Relaxed point defects in ZrHfO4 (Cmmm)

Each is one defect in a periodic cell, named by the atoms that it adds and removes. Nearby atoms may have rearranged, and its site needn't be the most stable one. Unless it was free, the lattice is the bulk crystal's, which may come from another functional.

One O vacancy (Hf12O47Zr12), loosely relaxed in r2SCAN:
71
Lattice="6.8711 -6.856 0 6.8711 6.856 0 0 0 9.7155" pbc="T T T"
Zr 3.414 -3.395 0
O 5.537 -3.421 0
O 8.182 -3.416 -0.001
Zr 6.875 -0.002 0
O 6.894 -5.512 1.607
Hf 6.856 -3.428 1.618
O 3.434 -2.073 1.637
O 10.305 -2.089 1.608
O 6.857 -1.347 1.617
Hf 3.437 -0.004 1.631
Hf 10.322 -0.002 1.607
O 6.857 1.344 1.616
O 3.437 2.07 1.637
O 10.304 2.085 1.608
Hf 6.857 3.425 1.618
O 6.889 5.509 1.606
O 5.543 -3.44 3.239
O 8.188 -3.425 3.234
Zr 10.298 -3.419 3.237
Zr 0.013 -0.002 3.234
O 2.115 -0.001 3.247
O 4.765 0.002 3.24
Zr 6.884 -0.001 3.238
O 8.992 -0.001 3.233
O 11.638 -0.001 3.233
O 5.544 3.435 3.24
O 8.188 3.421 3.234
Zr 10.3 3.414 3.237
O 6.877 -5.514 4.857
Hf 6.868 -3.433 4.857
O 3.434 -2.088 4.856
O 10.304 -2.078 4.856
O 6.876 -1.35 4.856
Hf 3.446 -0.003 4.856
Hf 10.319 -0.001 4.857
O 6.876 1.346 4.858
O 3.435 2.084 4.858
O 10.304 2.074 4.857
Hf 6.87 3.429 4.857
O 6.876 5.511 4.857
O 5.543 -3.438 6.474
O 8.187 -3.424 6.48
Zr 10.298 -3.416 6.477
Zr 0.018 -0.001 6.48
O 2.118 -0.001 6.466
O 4.765 -0.004 6.476
Zr 6.888 -0.004 6.475
O 8.993 -0.003 6.48
O 11.641 -0.003 6.481
O 5.543 3.436 6.474
O 8.188 3.421 6.479
Zr 10.297 3.417 6.477
O 6.89 -5.512 8.107
Hf 6.856 -3.428 8.095
O 3.438 -2.074 8.077
O 10.305 -2.088 8.106
O 6.856 -1.347 8.097
Hf 3.435 -0.002 8.085
Hf 10.322 -0.001 8.105
O 6.856 1.342 8.096
O 3.437 2.069 8.076
O 10.305 2.085 8.105
Hf 6.858 3.425 8.096
O 6.893 5.508 8.107
Zr 0.06 -0.001 9.714
O 4.712 -0.001 9.714
O 8.974 -0.002 9.714
O 11.643 -0.002 9.714
Zr 3.413 3.391 9.714
O 5.536 3.416 9.714
O 8.183 3.412 9.714

One O vacancy (Hf12O47Zr12, charge -2, atomic moments summing to 1.4 μB), loosely relaxed in r2SCAN:
71
Lattice="6.8711 -6.856 0 6.8711 6.856 0 0 0 9.7155" pbc="T T T"
O 5.547 -3.432 0.008
O 8.201 -3.432 0.007
O 4.749 0.006 0.026
Zr 6.874 -0.002 0.006
O 8.999 0.006 0.026
Zr 6.874 -6.729 0.154
Hf 6.874 -3.472 1.615
O 3.391 -2.069 1.616
O 10.356 -2.069 1.616
O 6.874 -1.36 1.615
Hf 3.297 0.039 1.617
Hf 10.449 0.039 1.617
O 6.874 1.336 1.617
O 3.416 2.101 1.618
O 10.332 2.102 1.618
Hf 6.874 3.431 1.619
O 6.874 5.428 1.615
Zr 6.874 -6.739 3.091
Zr 3.432 -3.401 3.236
O 5.547 -3.432 3.224
O 8.201 -3.432 3.224
Zr 10.316 -3.401 3.236
O 4.749 0.005 3.209
Zr 6.873 -0.006 3.226
O 8.998 0.005 3.209
O 5.544 3.4 3.241
O 8.204 3.4 3.241
O 2.125 -0.046 3.315
O 11.623 -0.046 3.315
O 6.874 -1.352 4.85
Hf 10.289 0.001 4.85
O 3.44 2.087 4.846
O 10.308 2.087 4.846
O 6.873 -5.478 4.893
Hf 6.874 -3.463 4.857
O 3.465 -2.09 4.866
O 10.283 -2.09 4.866
Hf 3.459 0.001 4.85
O 6.874 1.341 4.855
Hf 6.874 3.471 4.854
O 6.873 5.481 4.884
O 5.547 -3.41 6.474
O 8.201 -3.41 6.474
O 2.141 0.005 6.475
O 4.779 -0.002 6.475
Zr 6.874 0.005 6.474
O 8.97 -0.002 6.475
O 11.607 0.004 6.475
Zr 3.437 3.412 6.475
O 5.539 3.404 6.475
O 8.209 3.404 6.475
Zr 10.311 3.412 6.475
Zr 6.874 6.813 6.478
O 6.874 -5.476 8.052
Hf 6.874 -3.46 8.09
O 3.464 -2.089 8.083
O 10.284 -2.09 8.083
O 6.874 -1.351 8.101
Hf 3.459 0.001 8.101
Hf 10.29 0.001 8.101
O 6.874 1.341 8.093
O 3.441 2.087 8.102
O 10.306 2.087 8.103
Hf 6.874 3.473 8.097
O 6.874 5.481 8.065
O 2.124 -0.041 9.635
O 11.624 -0.041 9.636
Zr 3.43 -3.401 9.713
Zr 10.318 -3.402 9.713
O 5.544 3.398 9.708
O 8.204 3.398 9.708

One O vacancy (Hf12O47Zr12, charge -4, atomic moments summing to 1.4 μB), loosely relaxed in r2SCAN:
71
Lattice="6.8711 -6.856 0 6.8711 6.856 0 0 0 9.7155" pbc="T T T"
Zr 3.442 -3.361 0.001
O 5.528 -3.403 0.002
O 8.221 -3.403 0.002
Zr 10.307 -3.362 0.001
Zr 6.873 -0.056 0.034
O 4.737 0.012 0.031
O 9.01 0.012 0.031
Zr 6.874 -6.68 0.167
Hf 6.874 -3.687 1.618
O 3.343 -2.042 1.618
O 10.405 -2.042 1.618
O 6.874 -1.392 1.617
Hf 3.155 0.088 1.618
Hf 10.593 0.088 1.618
O 6.874 1.325 1.616
O 3.411 2.129 1.616
O 10.337 2.129 1.616
Hf 6.874 3.439 1.617
O 6.874 5.427 1.615
Zr 6.874 -6.685 3.069
Zr 3.441 -3.363 3.233
O 5.527 -3.407 3.233
O 8.221 -3.407 3.233
Zr 10.307 -3.363 3.233
Zr 6.874 -0.054 3.202
O 4.739 0.012 3.205
O 9.009 0.012 3.205
O 5.548 3.4 3.243
O 8.201 3.4 3.244
O 2.111 -0.078 3.381
O 11.636 -0.079 3.38
Hf 6.874 -3.477 4.839
Hf 3.479 0.008 4.843
Hf 10.269 0.008 4.843
O 6.874 1.327 4.846
O 3.446 2.094 4.842
O 10.302 2.094 4.841
Hf 6.874 3.462 4.848
O 6.873 -5.472 4.934
O 3.474 -2.085 4.889
O 10.274 -2.085 4.889
O 6.874 -1.358 4.859
O 6.873 5.456 4.905
O 5.549 -3.414 6.474
O 8.2 -3.414 6.474
O 2.149 0.014 6.474
O 4.791 0.006 6.475
Zr 6.874 0.016 6.476
O 8.957 0.006 6.475
O 11.598 0.014 6.475
Zr 3.429 3.399 6.475
O 5.537 3.381 6.474
O 8.212 3.382 6.473
Zr 10.32 3.4 6.474
Zr 6.873 6.791 6.476
O 6.874 -5.474 8.014
O 6.874 5.456 8.042
Hf 6.874 -3.479 8.11
O 3.475 -2.085 8.059
O 10.273 -2.085 8.059
O 6.874 -1.358 8.091
Hf 3.478 0.009 8.108
Hf 10.269 0.009 8.108
O 6.873 1.329 8.104
O 3.448 2.094 8.108
O 10.3 2.094 8.108
Hf 6.875 3.462 8.101
O 2.11 -0.077 9.57
O 11.637 -0.077 9.57
O 5.549 3.402 9.704
O 8.2 3.403 9.704

One O vacancy (Hf12O47Zr12, charge -3, atomic moments summing to 0.8 μB), relaxed in r2SCAN:
71
Lattice="6.8711 -6.856 0 6.8711 6.856 0 0 0 9.7155" pbc="T T T"
O 5.548 -3.427 0.001
O 8.203 -3.428 0
O 4.742 0.008 0.027
Zr 6.875 -0.018 0.008
O 9.008 0.008 0.028
Zr 6.875 -6.717 0.188
Hf 6.876 -3.513 1.609
O 3.358 -2.057 1.61
O 10.392 -2.058 1.61
O 6.875 -1.377 1.61
Hf 3.165 0.074 1.612
Hf 10.584 0.074 1.612
O 6.875 1.326 1.612
O 3.406 2.12 1.614
O 10.345 2.12 1.614
Hf 6.876 3.417 1.614
O 6.875 5.398 1.606
Zr 6.875 -6.726 3.045
Zr 3.433 -3.376 3.229
O 5.548 -3.422 3.222
O 8.203 -3.422 3.222
Zr 10.318 -3.376 3.229
O 4.742 0.007 3.199
Zr 6.875 -0.023 3.214
O 9.008 0.007 3.198
O 5.546 3.397 3.239
O 8.205 3.398 3.239
O 2.11 -0.097 3.369
O 11.64 -0.098 3.368
O 6.875 -1.355 4.849
Hf 3.478 0 4.837
Hf 10.273 0 4.837
O 6.875 1.338 4.845
O 3.442 2.089 4.828
O 10.309 2.089 4.828
Hf 6.876 3.474 4.85
O 6.875 -5.471 4.88
Hf 6.875 -3.466 4.85
O 3.48 -2.097 4.877
O 10.269 -2.097 4.878
O 6.874 5.469 4.9
O 5.55 -3.419 6.468
O 8.201 -3.418 6.468
O 2.146 0.019 6.47
O 4.79 -0.001 6.469
Zr 6.875 0.016 6.47
O 8.96 0 6.469
O 11.604 0.019 6.47
Zr 3.436 3.391 6.47
O 5.538 3.385 6.469
O 8.213 3.386 6.469
Zr 10.315 3.391 6.47
Zr 6.875 6.818 6.472
O 6.875 5.468 8.039
O 6.875 -5.47 8.054
Hf 6.875 -3.465 8.085
O 3.482 -2.098 8.064
O 10.269 -2.098 8.064
O 6.875 -1.355 8.09
Hf 3.477 -0.001 8.104
Hf 10.273 -0.001 8.104
O 6.875 1.337 8.093
O 3.445 2.088 8.108
O 10.305 2.088 8.109
Hf 6.876 3.476 8.091
O 2.108 -0.089 9.571
O 11.642 -0.089 9.571
Zr 3.43 -3.38 9.71
Zr 10.321 -3.38 9.71
O 5.546 3.393 9.698
O 8.205 3.393 9.698

One O vacancy (Hf12O47Zr12, charge -1, atomic moments summing to 0.8 μB), loosely relaxed in r2SCAN:
71
Lattice="6.8711 -6.856 0 6.8711 6.856 0 0 0 9.7155" pbc="T T T"
O 5.544 -3.428 0.003
O 8.205 -3.428 0.002
O 4.756 0.001 0
O 8.992 0 0
Zr 6.874 -6.75 0.096
Hf 6.874 -3.463 1.608
O 3.423 -2.072 1.618
O 10.325 -2.073 1.618
O 6.874 -1.355 1.614
Hf 3.416 0.017 1.618
Hf 10.331 0.017 1.617
O 6.874 1.333 1.616
O 3.448 2.092 1.616
O 10.3 2.092 1.616
Hf 6.874 3.441 1.618
O 6.874 5.457 1.64
Zr 6.874 -6.805 3.196
O 5.552 -3.458 3.216
O 8.196 -3.458 3.216
Zr 3.433 -3.421 3.234
O 2.115 0.018 3.243
O 4.756 0.004 3.234
Zr 6.874 -0.008 3.229
O 8.992 0.003 3.233
O 11.633 0.018 3.243
Zr 3.444 3.435 3.234
O 5.544 3.398 3.24
O 8.204 3.398 3.24
O 3.442 -2.077 4.848
O 10.305 -2.077 4.848
O 6.874 -1.362 4.845
O 6.873 -5.502 4.896
Hf 6.874 -3.465 4.856
Hf 3.437 0.008 4.856
Hf 10.311 0.008 4.856
O 6.874 1.331 4.86
O 3.434 2.089 4.857
O 10.314 2.089 4.857
Hf 6.874 3.432 4.854
O 6.874 5.472 4.868
Zr 3.437 -3.418 6.473
O 5.545 -3.404 6.469
O 8.203 -3.404 6.469
Zr 10.311 -3.419 6.473
O 2.128 -0.009 6.474
O 4.759 0.001 6.476
Zr 6.874 -0.018 6.474
O 8.988 0.001 6.476
O 11.62 -0.01 6.473
O 5.542 3.41 6.474
O 8.206 3.409 6.474
Zr 6.874 6.797 6.497
O 6.874 -5.483 8.022
Hf 6.874 -3.458 8.092
O 3.433 -2.075 8.098
O 10.314 -2.075 8.097
O 6.874 -1.354 8.097
Hf 3.432 0.009 8.096
Hf 10.316 0.009 8.096
O 6.874 1.334 8.086
O 3.432 2.091 8.091
O 10.316 2.091 8.091
Hf 6.874 3.449 8.098
O 6.874 5.477 8.084
Zr 3.43 -3.418 9.713
O 2.116 0.028 9.712
Zr 6.874 0.002 9.713
O 11.631 0.028 9.712
Zr 3.447 3.438 9.713
O 5.547 3.399 9.712
O 8.202 3.4 9.712

One O vacancy (Hf24O95Zr24, charge +2), loosely relaxed in r2SCAN:
143
Lattice="0 13.712 0 6.8711 6.856 -9.7155 -6.8711 6.856 -9.7155" pbc="T T T"
O 0.084 15.034 -17.869
O 0.082 26.102 -17.868
Hf 0.007 17.145 -17.816
O 0.008 19.218 -17.816
O 0.007 21.918 -17.816
Hf 0.006 23.991 -17.815
O -2.095 13.712 -16.23
Zr 0.038 13.712 -16.197
O 2.166 13.712 -16.189
O -1.323 17.112 -16.205
O 1.319 17.132 -16.192
O -2.111 20.568 -16.214
Zr 0.012 20.568 -16.201
O 2.132 20.568 -16.186
O -1.323 24.024 -16.204
O 1.319 24.003 -16.192
Hf -0.008 10.285 -14.574
O -3.429 11.632 -14.569
O 3.423 11.633 -14.56
O 0.019 12.375 -14.583
O 0.019 15.049 -14.583
O -3.428 15.792 -14.569
O 3.423 15.79 -14.56
Hf -0.008 17.139 -14.574
O 0.013 19.219 -14.587
O 0.013 21.917 -14.587
Hf -3.381 13.712 -14.547
Hf 3.392 13.712 -14.473
O -2.056 20.567 -13.081
Zr -3.449 10.288 -12.963
O -1.336 10.276 -12.957
O 1.315 10.27 -12.951
Zr -3.449 17.136 -12.963
O -1.336 17.149 -12.957
O 1.315 17.153 -12.951
Zr 0.07 20.568 -12.988
O 2.125 20.568 -12.991
Zr 3.432 10.282 -12.949
O -2.101 13.712 -12.941
Zr -0.008 13.712 -12.945
O 2.104 13.712 -12.907
Zr 3.432 17.142 -12.949
Hf -3.214 20.568 -11.549
Hf 3.353 20.568 -11.375
O -0.065 8.186 -11.346
O -3.481 8.886 -11.323
O 3.414 8.925 -11.332
Hf -0.01 10.286 -11.336
O -3.434 11.618 -11.336
O 3.438 11.626 -11.331
O -0.01 12.362 -11.335
Hf -3.439 13.712 -11.326
Hf 3.45 13.712 -11.302
O -0.01 15.062 -11.334
O -3.434 15.806 -11.337
O 3.438 15.798 -11.331
Hf -0.01 17.138 -11.336
O -3.482 18.538 -11.322
O 3.414 18.499 -11.332
O -0.064 19.238 -11.346
O -2.257 6.856 -9.716
Zr -0.037 6.856 -9.715
O 2.049 6.856 -9.715
O 4.653 6.856 -9.715
Zr 6.585 6.856 -9.715
O 5.546 10.242 -9.715
O -5.545 10.302 -9.716
Zr -3.439 10.282 -9.715
O -1.335 10.269 -9.715
O 1.309 10.261 -9.716
Zr 3.423 10.285 -9.715
Zr -6.856 13.712 -9.715
O -4.752 13.712 -9.716
O -2.115 13.712 -9.715
Zr -0.005 13.712 -9.715
O 2.11 13.712 -9.716
O 4.774 13.712 -9.715
O -5.545 17.121 -9.715
Zr -3.44 17.142 -9.715
Zr 3.423 17.139 -9.715
O -1.335 17.156 -9.715
O 1.309 17.162 -9.715
O 5.546 17.183 -9.715
Hf 3.353 6.856 -8.056
O -0.064 8.186 -8.084
O -3.481 8.885 -8.109
O 3.414 8.925 -8.099
Hf -0.01 10.286 -8.095
O -3.434 11.618 -8.094
O 3.437 11.626 -8.1
O -0.01 12.362 -8.097
Hf -3.439 13.712 -8.105
Hf 3.45 13.712 -8.129
O -0.01 15.062 -8.096
O -3.433 15.806 -8.095
O 3.438 15.798 -8.1
Hf -0.01 17.138 -8.095
O -3.482 18.538 -8.109
O 3.414 18.499 -8.099
O -0.064 19.238 -8.085
Hf -3.213 6.856 -7.882
Zr -3.449 10.288 -6.468
O -1.336 10.276 -6.474
O 1.315 10.27 -6.48
Zr 3.433 10.283 -6.482
O -2.102 13.712 -6.49
Zr -0.008 13.712 -6.486
O 2.104 13.712 -6.524
Zr -3.449 17.136 -6.468
O -1.336 17.149 -6.474
Zr 3.432 17.142 -6.482
O 1.314 17.153 -6.48
Zr 0.07 6.856 -6.443
O 2.125 6.857 -6.44
O -2.055 6.856 -6.35
Hf 3.392 13.712 -4.958
Hf -0.008 3.427 -4.857
Hf -0.008 10.285 -4.857
O -3.429 11.632 -4.862
O 3.422 11.634 -4.871
Hf -3.381 13.712 -4.884
O -3.429 15.792 -4.863
O 3.423 15.79 -4.871
O 0.013 5.507 -4.844
O 0.013 8.205 -4.844
O 0.019 12.375 -4.848
O 0.019 15.049 -4.848
O -1.323 3.4 -3.227
O 1.319 3.42 -3.239
O -2.111 6.856 -3.217
Zr 0.012 6.856 -3.23
O 2.132 6.856 -3.245
O -1.323 10.312 -3.226
O 1.319 10.292 -3.239
O -2.095 13.711 -3.2
Zr 0.038 13.712 -3.234
O 2.166 13.712 -3.243
O 0.082 1.322 -1.563
Hf 0.006 3.433 -1.615
O 0.007 5.506 -1.615
O 0.007 8.206 -1.615
Hf 0.006 10.279 -1.615
O 0.084 12.39 -1.562

One O vacancy (Hf24O95Zr24, charge +1, atomic moments summing to 0.4 μB), loosely relaxed in r2SCAN:
143
Lattice="0 13.712 0 6.8711 6.856 -9.7155 -6.8711 6.856 -9.7155" pbc="T T T"
O 0.048 15.05 -17.837
Hf 0.008 17.146 -17.813
O 0.009 19.222 -17.812
O 0.008 21.914 -17.812
Hf 0.008 23.99 -17.813
O 0.047 26.086 -17.837
O -2.098 13.712 -16.21
Zr 0.027 13.712 -16.194
O 2.137 13.712 -16.179
O -1.317 17.128 -16.199
O 1.326 17.14 -16.19
O -2.106 20.568 -16.204
Zr 0.013 20.568 -16.195
O 2.127 20.568 -16.188
O -1.317 24.008 -16.198
O 1.326 23.996 -16.19
Hf 0 10.285 -14.572
O -3.427 11.632 -14.573
O 0.012 12.369 -14.577
Hf -3.401 13.712 -14.562
O 0.012 15.054 -14.577
O -3.426 15.792 -14.573
Hf 0 17.139 -14.572
O 0.006 19.222 -14.576
O 0.006 21.914 -14.575
Hf 3.423 13.712 -14.523
Zr -3.437 10.29 -12.958
O -1.324 10.281 -12.954
O 1.324 10.277 -12.952
Zr 3.439 10.283 -12.951
Zr 0.001 13.712 -12.95
Zr -3.437 17.134 -12.958
O -1.324 17.143 -12.954
O 1.324 17.146 -12.953
Zr 3.439 17.141 -12.951
O -2.091 20.567 -12.992
Zr 0.044 20.568 -12.966
O 2.124 20.568 -12.966
O -2.103 13.712 -12.949
O 2.116 13.712 -12.935
Hf -3.329 20.568 -11.444
Hf 3.407 20.568 -11.354
O -0.022 8.195 -11.337
O -3.453 8.916 -11.333
O 3.434 8.931 -11.333
Hf 0 10.286 -11.334
O -3.43 11.625 -11.334
O 3.441 11.629 -11.333
O 0.002 12.365 -11.335
Hf -3.432 13.712 -11.329
Hf 3.447 13.712 -11.318
O 0.002 15.059 -11.335
O -3.43 15.799 -11.334
O 3.441 15.795 -11.333
Hf 0 17.138 -11.334
O -3.454 18.508 -11.333
O 3.434 18.493 -11.333
O -0.021 19.229 -11.337
O -2.184 6.856 -9.716
Zr -0.006 6.856 -9.715
O 2.095 6.856 -9.715
O 4.739 6.856 -9.715
Zr 6.75 6.856 -9.716
O -5.542 10.298 -9.716
Zr -3.436 10.279 -9.716
O -1.324 10.275 -9.715
O 1.322 10.276 -9.715
Zr 3.435 10.284 -9.715
O 5.553 10.268 -9.715
Zr -6.858 13.712 -9.715
O -4.751 13.712 -9.716
O -2.108 13.712 -9.715
Zr 0 13.712 -9.716
O 2.116 13.712 -9.716
O 4.77 13.712 -9.715
O -5.542 17.125 -9.715
Zr -3.436 17.145 -9.715
O -1.324 17.149 -9.715
O 1.322 17.148 -9.715
Zr 3.435 17.14 -9.715
O 5.553 17.156 -9.715
Hf 3.407 6.856 -8.077
O -0.022 8.195 -8.094
O -3.453 8.916 -8.098
O 3.434 8.931 -8.098
Hf 0 10.286 -8.097
O -3.43 11.625 -8.097
O 3.441 11.629 -8.098
O 0.002 12.365 -8.096
Hf -3.432 13.712 -8.102
Hf 3.447 13.712 -8.113
O 0.002 15.059 -8.096
O -3.429 15.799 -8.097
O 3.441 15.795 -8.098
Hf 0 17.138 -8.097
O -3.454 18.508 -8.098
O 3.434 18.493 -8.098
O -0.021 19.229 -8.094
Hf -3.329 6.856 -7.987
Zr 0.045 6.856 -6.465
O 2.124 6.856 -6.465
Zr -3.437 10.29 -6.472
O -1.324 10.281 -6.477
O 1.324 10.277 -6.478
Zr 3.439 10.283 -6.48
O -2.103 13.712 -6.482
Zr 0.001 13.712 -6.481
O 2.116 13.712 -6.496
Zr -3.437 17.134 -6.472
O -1.324 17.143 -6.477
O 1.324 17.146 -6.478
Zr 3.439 17.141 -6.48
O -2.09 6.856 -6.439
Hf 0 3.427 -4.858
O -3.432 4.775 -4.852
O 0.007 5.51 -4.856
O 0.006 8.202 -4.855
O -3.432 8.936 -4.852
Hf 0 10.285 -4.859
O -3.427 11.632 -4.858
O 3.439 11.632 -4.863
O 0.012 12.37 -4.854
Hf -3.402 13.712 -4.869
Hf 3.423 13.712 -4.908
O 0.011 15.054 -4.854
O -3.427 15.792 -4.859
O 3.44 15.792 -4.863
O 2.136 13.712 -3.252
O -1.317 3.416 -3.233
O 1.326 3.428 -3.241
O -2.106 6.856 -3.227
Zr 0.014 6.856 -3.236
O 2.127 6.856 -3.243
O -1.317 10.296 -3.232
O 1.326 10.284 -3.241
O -2.098 13.711 -3.221
Zr 0.026 13.712 -3.237
O 0.046 1.338 -1.594
Hf 0.008 3.434 -1.618
O 0.008 5.51 -1.619
O 0.008 8.202 -1.618
Hf 0.008 10.278 -1.618
O 0.048 12.374 -1.594
